Relaxed surfaces of AgCu9 (C2/m)

Miller indices refer to the conventional cell with roughly a = 8.5 Å, b = 2.6 Å, c = 11.2 Å, beta = 102.0°. A slab's termination, or an adsorbate's site, needn't be the most stable one. Unless it was free, the lattice is the bulk crystal's, which may come from another functional.

A (001) slab (2 Ag and 18 Cu atoms), relaxed in r2SCAN:
20
Lattice="2.6005 0 0 0 8.5082 0 0 0 25.3064" pbc="T T F"
Ag 0 0.015 7.255
Cu 1.3 1.991 8.515
Cu 0 6.191 8.518
Cu 0 3.881 9.457
Cu 1.3 8.101 9.53
Cu 0 1.522 10.57
Cu 1.3 5.75 10.557
Cu 1.3 3.428 11.586
Cu 0 7.671 11.622
Cu 1.3 1.07 12.653
Cu 0 5.325 12.653
Cu 0 2.978 13.685
Cu 1.3 7.221 13.721
Cu 0 0.619 14.737
Cu 1.3 4.899 14.749
Cu 1.3 2.548 15.776
Cu 0 6.768 15.85
Cu 1.3 0.15 16.791
Cu 0 4.458 16.789
Ag 0 2.126 18.052

A (001) slab with H2O added as an adsorbate (6 Ag, 54 Cu, 2 H and 1 O atoms), relaxed in r2SCAN with the first 33 atoms held:
63
Lattice="7.8014 0 0 0 8.5082 0 0 0 25.3064" pbc="T T F"
Ag 0 0.015 6.005
Ag 2.6 0.015 6.005
Ag 5.201 0.015 6.005
Cu 1.3 1.991 7.265
Cu 3.901 1.991 7.265
Cu 6.501 1.991 7.265
Cu 0 6.191 7.268
Cu 2.6 6.191 7.268
Cu 5.201 6.191 7.268
Cu 0 3.881 8.207
Cu 2.6 3.881 8.207
Cu 5.201 3.881 8.207
Cu 1.3 8.101 8.28
Cu 3.901 8.101 8.28
Cu 6.501 8.101 8.28
Cu 0 1.522 9.32
Cu 2.6 1.522 9.32
Cu 5.201 1.522 9.32
Cu 1.3 5.75 9.307
Cu 3.901 5.75 9.307
Cu 6.501 5.75 9.307
Cu 1.3 3.428 10.336
Cu 3.901 3.428 10.336
Cu 6.501 3.428 10.336
Cu 0 7.671 10.372
Cu 2.6 7.671 10.372
Cu 5.201 7.671 10.372
Cu 1.3 1.07 11.403
Cu 3.901 1.07 11.403
Cu 6.501 1.07 11.403
Cu 0 5.325 11.403
Cu 2.6 5.325 11.403
Cu 5.201 5.325 11.403
Cu 0.004 2.982 12.433
Cu 2.6 2.98 12.427
Cu 5.197 2.982 12.433
Cu 1.294 7.222 12.466
Cu 3.907 7.222 12.466
Cu 6.501 7.228 12.471
Cu 0.004 0.627 13.483
Cu 2.6 0.63 13.476
Cu 5.197 0.627 13.483
Cu 1.317 4.897 13.517
Cu 3.884 4.897 13.517
Cu 6.501 4.904 13.481
Cu 6.501 2.533 14.515
Cu 1.321 2.571 14.538
Cu 3.88 2.571 14.538
Cu -0.001 6.76 14.599
Cu 2.6 6.792 14.558
Cu 5.202 6.76 14.599
Cu 1.294 0.146 15.527
Cu 3.907 0.146 15.527
Cu 6.501 0.138 15.537
Cu 5.232 4.447 15.519
Cu 7.77 4.447 15.519
Cu 2.6 4.487 15.647
Ag 2.6 2.044 16.82
Ag 0 2.114 16.787
Ag 5.201 2.114 16.787
H 1.84 6.245 17.363
H 3.361 6.245 17.363
O 2.6 5.657 17.485

A (001) slab with NH3 added as an adsorbate (6 Ag, 54 Cu, 3 H and 1 N atoms), relaxed in r2SCAN with the first 33 atoms held:
64
Lattice="7.8014 0 0 0 8.5082 0 0 0 25.3064" pbc="T T F"
Ag 0 0.015 6.005
Ag 2.6 0.015 6.005
Ag 5.201 0.015 6.005
Cu 1.3 1.991 7.265
Cu 3.901 1.991 7.265
Cu 6.501 1.991 7.265
Cu 0 6.191 7.268
Cu 2.6 6.191 7.268
Cu 5.201 6.191 7.268
Cu 0 3.881 8.207
Cu 2.6 3.881 8.207
Cu 5.201 3.881 8.207
Cu 1.3 8.101 8.28
Cu 3.901 8.101 8.28
Cu 6.501 8.101 8.28
Cu 0 1.522 9.32
Cu 2.6 1.522 9.32
Cu 5.201 1.522 9.32
Cu 1.3 5.75 9.307
Cu 3.901 5.75 9.307
Cu 6.501 5.75 9.307
Cu 1.3 3.428 10.336
Cu 3.901 3.428 10.336
Cu 6.501 3.428 10.336
Cu 0 7.671 10.372
Cu 2.6 7.671 10.372
Cu 5.201 7.671 10.372
Cu 1.3 1.07 11.403
Cu 3.901 1.07 11.403
Cu 6.501 1.07 11.403
Cu 0 5.325 11.403
Cu 2.6 5.325 11.403
Cu 5.201 5.325 11.403
Cu 0 2.979 12.427
Cu 2.596 2.983 12.433
Cu 5.206 2.983 12.433
Cu 1.307 7.222 12.466
Cu 3.901 7.229 12.467
Cu 6.494 7.222 12.466
Cu 0 0.631 13.477
Cu 2.596 0.629 13.482
Cu 5.205 0.629 13.482
Cu 1.276 4.893 13.526
Cu 3.9 4.903 13.48
Cu 6.525 4.893 13.526
Cu 3.901 2.533 14.513
Cu 1.274 2.578 14.539
Cu 6.527 2.577 14.539
Cu 0 6.795 14.552
Cu 2.603 6.758 14.592
Cu 5.198 6.758 14.592
Cu 1.311 0.142 15.523
Cu 3.901 0.136 15.533
Cu 6.49 0.142 15.524
Cu 2.637 4.448 15.521
Cu 5.164 4.447 15.519
Cu 0 4.515 15.702
Ag 0 2.011 16.819
Ag 2.6 2.114 16.785
Ag 5.202 2.114 16.785
H 0.055 6.498 17.34
N 7.796 5.498 17.526
H 0.782 5.243 18.112
H 6.943 5.333 18.05

A (001) slab with NH3 added as an adsorbate (6 Ag, 54 Cu, 3 H and 1 N atoms), relaxed in r2SCAN with the first 33 atoms held:
64
Lattice="7.8014 0 0 0 8.5082 0 0 0 25.3064" pbc="T T F"
Ag 0 0.015 6.005
Ag 2.6 0.015 6.005
Ag 5.201 0.015 6.005
Cu 1.3 1.991 7.265
Cu 3.901 1.991 7.265
Cu 6.501 1.991 7.265
Cu 0 6.191 7.268
Cu 2.6 6.191 7.268
Cu 5.201 6.191 7.268
Cu 0 3.881 8.207
Cu 2.6 3.881 8.207
Cu 5.201 3.881 8.207
Cu 1.3 8.101 8.28
Cu 3.901 8.101 8.28
Cu 6.501 8.101 8.28
Cu 0 1.522 9.32
Cu 2.6 1.522 9.32
Cu 5.201 1.522 9.32
Cu 1.3 5.75 9.307
Cu 3.901 5.75 9.307
Cu 6.501 5.75 9.307
Cu 1.3 3.428 10.336
Cu 3.901 3.428 10.336
Cu 6.501 3.428 10.336
Cu 0 7.671 10.372
Cu 2.6 7.671 10.372
Cu 5.201 7.671 10.372
Cu 1.3 1.07 11.403
Cu 3.901 1.07 11.403
Cu 6.501 1.07 11.403
Cu 0 5.325 11.403
Cu 2.6 5.325 11.403
Cu 5.201 5.325 11.403
Cu 0 2.981 12.427
Cu 2.592 2.982 12.437
Cu 5.21 2.982 12.437
Cu 1.3 7.225 12.474
Cu 3.901 7.227 12.477
Cu 6.502 7.225 12.474
Cu 0 0.621 13.481
Cu 2.6 0.628 13.484
Cu 5.202 0.628 13.484
Cu 1.298 4.903 13.498
Cu 3.901 4.905 13.498
Cu 6.503 4.903 13.498
Cu 1.275 2.546 14.545
Cu 6.527 2.546 14.545
Cu 3.9 2.558 14.509
Cu 0 6.761 14.608
Cu 2.599 6.767 14.603
Cu 5.202 6.768 14.603
Cu 3.9 0.145 15.536
Cu 1.295 0.152 15.526
Cu 6.507 0.152 15.527
Cu 0 4.453 15.546
Cu 2.597 4.462 15.537
Cu 5.204 4.463 15.537
Ag 2.607 2.117 16.769
Ag 5.193 2.117 16.768
Ag -0.001 2.131 16.882
H 0.233 0.387 19.086
N 0.016 1.375 19.149
H 6.917 1.469 19.602
H 0.716 1.814 19.734

A (11-3) slab (5 Ag and 45 Cu atoms), relaxed in r2SCAN:
50
Lattice="4.4484 0 0 -0.1206 12.8712 0 0 0 23.0039" pbc="T T F"
Ag 4.372 0.003 6.968
Cu 4.277 10.093 7.267
Cu 1.966 11.423 7.273
Cu 2.152 1.366 7.371
Cu 4.382 2.639 7.388
Cu 2.153 3.872 7.42
Cu 4.372 5.123 7.428
Cu 2.131 6.374 7.435
Cu 4.337 7.607 7.397
Cu 2.074 8.887 7.375
Ag 3.552 11.576 9.293
Cu 1.438 0.05 9.37
Cu 3.646 1.342 9.394
Cu 1.408 2.574 9.431
Cu 3.56 8.843 9.385
Cu 1.278 10.151 9.362
Cu 3.625 3.841 9.452
Cu 1.39 5.099 9.472
Cu 3.604 6.347 9.468
Cu 1.354 7.62 9.462
Cu 2.902 0.045 11.488
Cu 0.665 1.264 11.461
Cu 2.878 2.539 11.482
Cu 0.644 3.794 11.502
Cu 2.857 5.05 11.522
Cu 0.622 6.325 11.543
Cu 2.834 7.543 11.515
Cu 0.561 8.845 11.499
Ag 2.808 10.23 11.502
Cu 0.605 11.615 11.504
Cu 2.132 1.242 13.536
Cu 4.346 2.49 13.532
Cu 4.261 12.84 13.542
Cu 2.111 3.747 13.552
Cu 4.328 5.014 13.572
Cu 2.089 6.247 13.61
Cu 4.298 7.539 13.634
Cu 4.337 10.309 13.642
Cu 2.055 11.617 13.619
Ag 2.064 8.883 13.711
Cu 3.605 1.215 15.569
Cu 1.364 2.466 15.576
Cu 3.583 3.717 15.584
Cu 1.354 4.95 15.616
Cu 3.584 6.223 15.633
Cu 3.541 11.573 15.629
Cu 1.278 12.853 15.607
Cu 3.65 9.037 15.731
Cu 1.339 10.367 15.737
Ag 1.364 7.585 16.036

A (11-3) slab with H2O added as an adsorbate (10 Ag, 90 Cu, 2 H and 1 O atoms), relaxed in r2SCAN with the first 60 atoms held:
103
Lattice="8.8968 0 0 -0.1206 12.8712 0 0 0 23.0039" pbc="T T F"
Ag 4.372 0.003 5.718
Ag 8.82 0.003 5.718
Cu 4.277 10.093 6.017
Cu 8.725 10.093 6.017
Cu 1.966 11.423 6.023
Cu 6.414 11.423 6.023
Cu 2.152 1.366 6.121
Cu 6.6 1.366 6.121
Cu 4.382 2.639 6.138
Cu 8.831 2.639 6.138
Cu 4.337 7.607 6.147
Cu 8.786 7.607 6.147
Cu 2.074 8.887 6.125
Cu 6.523 8.887 6.125
Cu 2.153 3.872 6.17
Cu 6.601 3.872 6.17
Cu 4.372 5.123 6.178
Cu 8.82 5.123 6.178
Cu 2.131 6.374 6.185
Cu 6.579 6.374 6.185
Ag 3.552 11.576 8.043
Ag 8 11.576 8.043
Cu 1.438 0.05 8.12
Cu 5.886 0.05 8.12
Cu 3.646 1.342 8.144
Cu 8.095 1.342 8.144
Cu 3.56 8.843 8.135
Cu 8.008 8.843 8.135
Cu 1.278 10.151 8.112
Cu 5.727 10.151 8.112
Cu 1.408 2.574 8.181
Cu 5.857 2.574 8.181
Cu 3.625 3.841 8.202
Cu 8.073 3.841 8.202
Cu 1.39 5.099 8.222
Cu 5.838 5.099 8.222
Cu 3.604 6.347 8.218
Cu 8.052 6.347 8.218
Cu 1.354 7.62 8.212
Cu 5.802 7.62 8.212
Cu 2.902 0.045 10.238
Cu 7.351 0.045 10.238
Cu 0.665 1.264 10.211
Cu 5.114 1.264 10.211
Cu 2.878 2.539 10.232
Cu 7.327 2.539 10.232
Cu 0.561 8.845 10.249
Cu 5.01 8.845 10.249
Cu 0.644 3.794 10.252
Cu 5.092 3.794 10.252
Cu 2.857 5.05 10.272
Cu 7.306 5.05 10.272
Cu 0.622 6.325 10.293
Cu 5.071 6.325 10.293
Cu 2.834 7.543 10.265
Cu 7.282 7.543 10.265
Ag 2.808 10.23 10.252
Ag 7.256 10.23 10.252
Cu 0.605 11.615 10.254
Cu 5.054 11.615 10.254
Cu 2.111 1.242 12.274
Cu 6.556 1.243 12.282
Cu 4.325 2.49 12.276
Cu 8.773 2.49 12.276
Cu 2.09 3.748 12.295
Cu 6.538 3.747 12.295
Cu 4.306 5.017 12.315
Cu 8.755 5.016 12.314
Cu 4.236 12.843 12.282
Cu 8.682 12.843 12.283
Cu 6.514 6.248 12.352
Cu 2.068 6.255 12.35
Cu 4.27 7.542 12.368
Cu 8.726 7.542 12.377
Ag 6.487 8.883 12.45
Cu 4.318 10.309 12.38
Cu 8.768 10.317 12.419
Cu 2.025 11.609 12.381
Cu 6.474 11.619 12.358
Ag 2.034 8.907 12.48
Cu 3.569 1.208 14.316
Cu 8.019 1.215 14.321
Cu 1.334 2.465 14.323
Cu 5.78 2.463 14.324
Cu 3.554 3.713 14.327
Cu 8.001 3.714 14.327
Cu 1.237 12.867 14.333
Cu 1.327 4.945 14.353
Cu 5.773 4.948 14.355
Cu 3.562 6.229 14.37
Cu 8.004 6.222 14.371
Cu 3.533 11.571 14.355
Cu 7.94 11.586 14.369
Cu 5.694 12.853 14.355
Cu 3.648 9.024 14.465
Cu 8.055 9.027 14.474
Cu 5.763 10.364 14.487
Cu 1.305 10.369 14.586
Ag 1.336 7.567 14.768
Ag 5.794 7.581 14.784
O 1.421 10.488 16.812
H 2.339 10.733 16.99
H 0.901 11.268 17.047

A (11-3) slab with NH3 added as an adsorbate (10 Ag, 90 Cu, 3 H and 1 N atoms), relaxed in r2SCAN with the first 60 atoms held:
104
Lattice="8.8968 0 0 -0.1206 12.8712 0 0 0 23.0039" pbc="T T F"
Ag 4.372 0.003 5.718
Ag 8.82 0.003 5.718
Cu 4.277 10.093 6.017
Cu 8.725 10.093 6.017
Cu 1.966 11.423 6.023
Cu 6.414 11.423 6.023
Cu 2.152 1.366 6.121
Cu 6.6 1.366 6.121
Cu 4.382 2.639 6.138
Cu 8.831 2.639 6.138
Cu 4.337 7.607 6.147
Cu 8.786 7.607 6.147
Cu 2.074 8.887 6.125
Cu 6.523 8.887 6.125
Cu 2.153 3.872 6.17
Cu 6.601 3.872 6.17
Cu 4.372 5.123 6.178
Cu 8.82 5.123 6.178
Cu 2.131 6.374 6.185
Cu 6.579 6.374 6.185
Ag 3.552 11.576 8.043
Ag 8 11.576 8.043
Cu 1.438 0.05 8.12
Cu 5.886 0.05 8.12
Cu 3.646 1.342 8.144
Cu 8.095 1.342 8.144
Cu 3.56 8.843 8.135
Cu 8.008 8.843 8.135
Cu 1.278 10.151 8.112
Cu 5.727 10.151 8.112
Cu 1.408 2.574 8.181
Cu 5.857 2.574 8.181
Cu 3.625 3.841 8.202
Cu 8.073 3.841 8.202
Cu 1.39 5.099 8.222
Cu 5.838 5.099 8.222
Cu 3.604 6.347 8.218
Cu 8.052 6.347 8.218
Cu 1.354 7.62 8.212
Cu 5.802 7.62 8.212
Cu 2.902 0.045 10.238
Cu 7.351 0.045 10.238
Cu 0.665 1.264 10.211
Cu 5.114 1.264 10.211
Cu 2.878 2.539 10.232
Cu 7.327 2.539 10.232
Cu 0.561 8.845 10.249
Cu 5.01 8.845 10.249
Cu 0.644 3.794 10.252
Cu 5.092 3.794 10.252
Cu 2.857 5.05 10.272
Cu 7.306 5.05 10.272
Cu 0.622 6.325 10.293
Cu 5.071 6.325 10.293
Cu 2.834 7.543 10.265
Cu 7.282 7.543 10.265
Ag 2.808 10.23 10.252
Ag 7.256 10.23 10.252
Cu 0.605 11.615 10.254
Cu 5.054 11.615 10.254
Cu 2.111 1.241 12.271
Cu 6.555 1.242 12.281
Cu 4.325 2.491 12.276
Cu 8.773 2.491 12.275
Cu 2.091 3.749 12.294
Cu 6.539 3.746 12.295
Cu 4.306 5.017 12.316
Cu 8.756 5.016 12.314
Cu 2.069 6.257 12.347
Cu 4.234 12.842 12.281
Cu 8.681 12.842 12.283
Cu 6.514 6.247 12.353
Cu 4.266 7.543 12.366
Cu 8.727 7.543 12.372
Ag 6.485 8.881 12.446
Cu 4.317 10.307 12.381
Cu 8.77 10.32 12.429
Cu 2.022 11.603 12.392
Cu 6.472 11.618 12.356
Ag 2.029 8.921 12.492
Cu 1.354 0.003 14.324
Cu 3.569 1.207 14.314
Cu 8.016 1.217 14.319
Cu 1.334 2.466 14.322
Cu 5.779 2.462 14.324
Cu 3.555 3.713 14.328
Cu 8.002 3.714 14.328
Cu 1.329 4.94 14.352
Cu 5.775 4.946 14.356
Cu 3.567 6.228 14.372
Cu 8.005 6.22 14.372
Cu 3.539 11.569 14.353
Cu 7.932 11.589 14.365
Cu 5.694 12.852 14.354
Cu 3.658 9.01 14.46
Cu 8.057 9.012 14.463
Cu 5.767 10.359 14.486
Cu 1.305 10.375 14.657
Ag 1.336 7.551 14.754
Ag 5.8 7.578 14.788
N 1.366 10.498 16.747
H 1.623 11.436 17.038
H 2.047 9.855 17.137
H 0.461 10.283 17.152

A (20-1) slab (3 Ag and 27 Cu atoms), relaxed in r2SCAN with the first 15 atoms held:
30
Lattice="2.6005 0 0 1.3002 11.1093 0 0 0 24.9822" pbc="T T F"
Ag 1.3 0.804 5.847
Cu 2.6 3.184 6.017
Cu 1.3 5.314 6.079
Cu 2.6 7.448 6.124
Cu 1.3 9.569 6.142
Cu 1.3 2.381 7.996
Cu 2.6 0.029 8.124
Cu 2.6 4.584 8.088
Cu 1.3 6.767 8.139
Cu 2.6 8.949 8.176
Cu 1.3 3.979 10.126
Ag 2.6 1.618 10.189
Cu 2.6 6.106 10.165
Cu 1.3 8.24 10.213
Cu 2.6 10.367 10.252
Cu 2.603 3.243 12.206
Cu 1.303 5.405 12.241
Cu 2.603 7.575 12.265
Cu 1.302 9.742 12.308
Cu 1.302 0.801 12.352
Cu 2.6 4.771 14.321
Cu 1.299 6.913 14.313
Cu 2.599 0.082 14.408
Ag 1.299 2.427 14.375
Cu 2.599 9.061 14.351
Cu 2.599 6.21 16.347
Cu 1.299 4.018 16.419
Cu 1.299 8.395 16.366
Cu 2.599 10.586 16.431
Cu 2.599 1.672 16.553

A (20-1) slab with H2O added as an adsorbate (9 Ag, 81 Cu, 2 H and 1 O atoms), relaxed in r2SCAN with the first 45 atoms held:
93
Lattice="7.8014 0 0 1.3002 11.1093 0 0 0 24.9822" pbc="T T F"
Ag 1.3 0.804 5.847
Ag 3.901 0.804 5.847
Ag 6.501 0.804 5.847
Cu 2.6 3.184 6.017
Cu 5.201 3.184 6.017
Cu 7.801 3.184 6.017
Cu 1.3 5.314 6.079
Cu 3.901 5.314 6.079
Cu 6.501 5.314 6.079
Cu 2.6 7.448 6.124
Cu 5.201 7.448 6.124
Cu 7.801 7.448 6.124
Cu 1.3 9.569 6.142
Cu 3.901 9.569 6.142
Cu 6.501 9.569 6.142
Cu 1.3 2.381 7.996
Cu 3.901 2.381 7.996
Cu 6.501 2.381 7.996
Cu 2.6 0.029 8.124
Cu 5.201 0.029 8.124
Cu 7.801 0.029 8.124
Cu 2.6 4.584 8.088
Cu 5.201 4.584 8.088
Cu 7.801 4.584 8.088
Cu 1.3 6.767 8.139
Cu 3.901 6.767 8.139
Cu 6.501 6.767 8.139
Cu 2.6 8.949 8.176
Cu 5.201 8.949 8.176
Cu 7.801 8.949 8.176
Cu 1.3 3.979 10.126
Cu 3.901 3.979 10.126
Cu 6.501 3.979 10.126
Ag 2.6 1.618 10.189
Ag 5.201 1.618 10.189
Ag 7.801 1.618 10.189
Cu 2.6 6.106 10.165
Cu 5.201 6.106 10.165
Cu 7.801 6.106 10.165
Cu 1.3 8.24 10.213
Cu 3.901 8.24 10.213
Cu 6.501 8.24 10.213
Cu 2.6 10.367 10.252
Cu 5.201 10.367 10.252
Cu 7.801 10.367 10.252
Cu 2.603 3.237 12.212
Cu 5.188 3.243 12.204
Cu 7.815 3.243 12.201
Cu 1.304 5.407 12.233
Cu 3.9 5.407 12.234
Cu 6.501 5.405 12.23
Cu 6.501 0.793 12.343
Cu 2.602 7.577 12.26
Cu 5.201 7.576 12.26
Cu 7.802 7.574 12.261
Cu 1.303 9.742 12.304
Cu 6.499 9.743 12.305
Cu 3.902 9.751 12.311
Cu 1.302 0.806 12.352
Cu 3.9 0.808 12.354
Ag 6.499 2.431 14.341
Cu 2.6 4.766 14.307
Cu 5.201 4.77 14.303
Cu 7.799 4.769 14.301
Cu 1.3 6.908 14.304
Cu 3.9 6.909 14.304
Cu 6.5 6.909 14.302
Cu 2.6 9.055 14.34
Cu 5.2 9.055 14.341
Cu 7.801 9.054 14.342
Cu 2.6 0.086 14.423
Cu 5.203 0.077 14.401
Cu 7.797 0.077 14.394
Ag 1.303 2.415 14.399
Ag 3.894 2.414 14.409
Cu 2.601 6.215 16.341
Cu 5.206 6.214 16.337
Cu 7.795 6.212 16.338
Cu 6.502 4.013 16.399
Cu 1.29 4.056 16.387
Cu 3.909 4.056 16.393
Cu 1.298 8.384 16.356
Cu 3.9 8.391 16.355
Cu 6.502 8.387 16.355
Cu 2.584 10.566 16.41
Cu 5.212 10.566 16.413
Cu 7.803 10.57 16.425
Cu 5.23 1.659 16.533
Cu 7.768 1.654 16.52
Cu 2.602 1.668 16.635
O 2.512 1.852 18.822
H 2.372 2.795 18.982
H 1.685 1.425 19.081

A (20-1) slab with H2O added as an adsorbate (9 Ag, 81 Cu, 2 H and 1 O atoms), relaxed in r2SCAN with the first 45 atoms held:
93
Lattice="7.8014 0 0 1.3002 11.1093 0 0 0 24.9822" pbc="T T F"
Cu 2.6 1.673 5.936
Cu 5.201 1.673 5.936
Cu 7.801 1.673 5.936
Cu 2.6 10.585 6.043
Cu 5.201 10.585 6.043
Cu 7.801 10.585 6.043
Cu 1.3 4.016 6.07
Cu 3.901 4.016 6.07
Cu 6.501 4.016 6.07
Cu 2.6 6.206 6.132
Cu 5.201 6.206 6.132
Cu 7.801 6.206 6.132
Cu 1.3 8.391 6.104
Cu 3.901 8.391 6.104
Cu 6.501 8.391 6.104
Cu 2.6 0.083 8.066
Cu 5.201 0.083 8.066
Cu 7.801 0.083 8.066
Ag 1.3 2.429 8.116
Ag 3.901 2.429 8.116
Ag 6.501 2.429 8.116
Cu 2.6 9.06 8.117
Cu 5.201 9.06 8.117
Cu 7.801 9.06 8.117
Cu 2.6 4.774 8.168
Cu 5.201 4.774 8.168
Cu 7.801 4.774 8.168
Cu 1.3 6.913 8.161
Cu 3.901 6.913 8.161
Cu 6.501 6.913 8.161
Cu 1.3 0.789 10.126
Cu 3.901 0.789 10.126
Cu 6.501 0.789 10.126
Cu 2.6 7.578 10.205
Cu 5.201 7.578 10.205
Cu 7.801 7.578 10.205
Cu 1.3 9.735 10.16
Cu 3.901 9.735 10.16
Cu 6.501 9.735 10.16
Cu 2.6 3.257 10.283
Cu 5.201 3.257 10.283
Cu 7.801 3.257 10.283
Cu 1.3 5.42 10.25
Cu 3.901 5.42 10.25
Cu 6.501 5.42 10.25
Cu 1.3 8.251 12.246
Cu 3.9 8.25 12.245
Cu 6.5 8.251 12.247
Cu 2.6 10.39 12.246
Cu 5.199 10.389 12.247
Cu 7.8 10.389 12.244
Ag 2.6 1.623 12.306
Ag 5.197 1.624 12.305
Ag 7.804 1.624 12.305
Cu 1.302 3.968 12.34
Cu 3.898 3.968 12.341
Cu 6.501 3.967 12.336
Cu 2.6 6.097 12.293
Cu 5.2 6.1 12.288
Cu 7.801 6.101 12.288
Cu 1.301 6.769 14.308
Cu 3.901 6.77 14.308
Cu 6.502 6.768 14.313
Cu 2.6 8.949 14.291
Cu 5.202 8.949 14.292
Cu 7.802 8.949 14.292
Cu 2.601 0.032 14.364
Cu 5.203 0.032 14.361
Cu 7.8 0.031 14.361
Cu 2.601 4.573 14.394
Cu 5.205 4.584 14.365
Cu 7.799 4.584 14.364
Cu 1.318 2.397 14.515
Cu 3.885 2.396 14.517
Cu 6.501 2.378 14.474
Cu 2.6 7.441 16.331
Cu 7.801 7.45 16.335
Cu 5.203 7.451 16.334
Cu 1.299 9.561 16.33
Cu 3.899 9.558 16.329
Cu 6.505 9.564 16.33
Cu 5.224 3.195 16.444
Cu 7.78 3.194 16.441
Cu 1.281 5.329 16.357
Cu 3.922 5.33 16.355
Cu 6.502 5.324 16.384
Ag 1.297 0.786 16.621
Ag 3.904 0.786 16.623
Ag 6.501 0.81 16.634
Cu 2.602 3.194 16.557
O 2.588 3.358 18.789
H 1.756 3.812 18.979
H 3.277 4.011 18.972

A (20-1) slab with NH3 added as an adsorbate (9 Ag, 81 Cu, 3 H and 1 N atoms), relaxed in r2SCAN with the first 45 atoms held:
94
Lattice="7.8014 0 0 1.3002 11.1093 0 0 0 24.9822" pbc="T T F"
Ag 1.3 0.804 5.847
Ag 3.901 0.804 5.847
Ag 6.501 0.804 5.847
Cu 2.6 3.184 6.017
Cu 5.201 3.184 6.017
Cu 7.801 3.184 6.017
Cu 1.3 5.314 6.079
Cu 3.901 5.314 6.079
Cu 6.501 5.314 6.079
Cu 2.6 7.448 6.124
Cu 5.201 7.448 6.124
Cu 7.801 7.448 6.124
Cu 1.3 9.569 6.142
Cu 3.901 9.569 6.142
Cu 6.501 9.569 6.142
Cu 1.3 2.381 7.996
Cu 3.901 2.381 7.996
Cu 6.501 2.381 7.996
Cu 2.6 0.029 8.124
Cu 5.201 0.029 8.124
Cu 7.801 0.029 8.124
Cu 2.6 4.584 8.088
Cu 5.201 4.584 8.088
Cu 7.801 4.584 8.088
Cu 1.3 6.767 8.139
Cu 3.901 6.767 8.139
Cu 6.501 6.767 8.139
Cu 2.6 8.949 8.176
Cu 5.201 8.949 8.176
Cu 7.801 8.949 8.176
Cu 1.3 3.979 10.126
Cu 3.901 3.979 10.126
Cu 6.501 3.979 10.126
Ag 2.6 1.618 10.189
Ag 5.201 1.618 10.189
Ag 7.801 1.618 10.189
Cu 2.6 6.106 10.165
Cu 5.201 6.106 10.165
Cu 7.801 6.106 10.165
Cu 1.3 8.24 10.213
Cu 3.901 8.24 10.213
Cu 6.501 8.24 10.213
Cu 2.6 10.367 10.252
Cu 5.201 10.367 10.252
Cu 7.801 10.367 10.252
Cu 2.586 3.239 12.206
Cu 5.22 3.238 12.206
Cu 7.803 3.233 12.216
Cu 1.298 5.404 12.235
Cu 3.902 5.401 12.231
Cu 6.506 5.404 12.235
Cu 3.902 0.795 12.343
Cu 2.601 7.574 12.259
Cu 5.202 7.574 12.259
Cu 7.804 7.576 12.259
Cu 3.899 9.743 12.304
Cu 6.505 9.744 12.304
Cu 1.301 9.754 12.311
Cu 1.301 0.81 12.354
Cu 6.504 0.811 12.355
Ag 3.9 2.436 14.337
Cu 2.601 4.771 14.303
Cu 5.198 4.77 14.303
Cu 7.8 4.765 14.311
Cu 1.298 6.91 14.303
Cu 3.899 6.911 14.3
Cu 6.5 6.91 14.302
Cu 2.597 9.056 14.338
Cu 5.2 9.056 14.34
Cu 7.802 9.056 14.339
Cu 2.603 0.079 14.397
Cu 5.197 0.079 14.397
Cu 7.801 0.092 14.427
Ag 1.292 2.412 14.418
Ag 6.507 2.412 14.421
Cu 2.605 6.219 16.337
Cu 5.19 6.216 16.337
Cu 7.799 6.222 16.34
Cu 3.898 4.012 16.404
Cu 1.313 4.068 16.389
Cu 6.484 4.067 16.391
Cu 1.299 8.395 16.357
Cu 3.9 8.388 16.357
Cu 6.496 8.385 16.357
Cu 2.619 10.56 16.405
Cu 5.2 10.566 16.428
Cu 7.779 10.559 16.406
Cu 2.64 1.651 16.523
Cu 5.157 1.652 16.526
Cu 7.798 1.678 16.68
N 7.814 1.771 18.743
H 7.799 0.839 19.14
H 0.848 2.243 19.072
H 7.007 2.279 19.089
